Relaxed crystal structures

Sc2RuPd (P4/mmm), relaxed in r2SCAN:
{"group": "P4/mmm", "cell": {"a": 3.254, "c": 6.416}, "sites": [["Sc", "2g", 0, 0, 0.2378], ["Ru", "1c", 0.5, 0.5, 0], ["Pd", "1d", 0.5, 0.5, 0.5]]}

Tb2AlTe (Cmcm), relaxed in r2SCAN:
{"group": "Cmcm", "cell": {"a": 4.432, "b": 23.45, "c": 4.219}, "sites": [["Tb", "4c", 0, 0.0625, 0.25], ["Tb", "4c", 0, 0.3307, 0.25], ["Al", "4c", 0, 0.4633, 0.25], ["Te", "4c", 0, 0.1939, 0.25]]}

Rb2SiSb2 (Ibam), relaxed in r2SCANh:
{"group": "Ibam", "cell": {"a": 7.652, "b": 14.659, "c": 7.013}, "sites": [["Rb", "8j", 0.1686, 0.3601, 0], ["Si", "4a", 0, 0, 0.25], ["Sb", "8j", 0.161, 0.101, 0]]}

Dy2InTe (P4/mmm), relaxed in r2SCAN:
{"group": "P4/mmm", "cell": {"a": 3.645, "c": 8.168}, "sites": [["Dy", "2g", 0, 0, 0.2587], ["In", "1c", 0.5, 0.5, 0], ["Te", "1d", 0.5, 0.5, 0.5]]}

Dy2InTe (P4/mmm), no spin, relaxed in r2SCAN:
{"group": "P4/mmm", "cell": {"a": 4.366, "c": 6.183}, "sites": [["Dy", "1a", 0, 0, 0], ["Dy", "1d", 0.5, 0.5, 0.5], ["In", "1c", 0.5, 0.5, 0], ["Te", "1b", 0, 0, 0.5]]}

K3AuTe (Pnma), relaxed in r2SCAN:
{"group": "Pnma", "cell": {"a": 8.905, "b": 12.124, "c": 8.503}, "sites": [["Te", "4b", 0, 0, 0.5], ["Au", "4c", 0.0783, 0.25, 0.9673], ["K", "4c", 0.4076, 0.25, 0.1674], ["K", "8d", 0.3101, 0.0872, 0.6865]]}
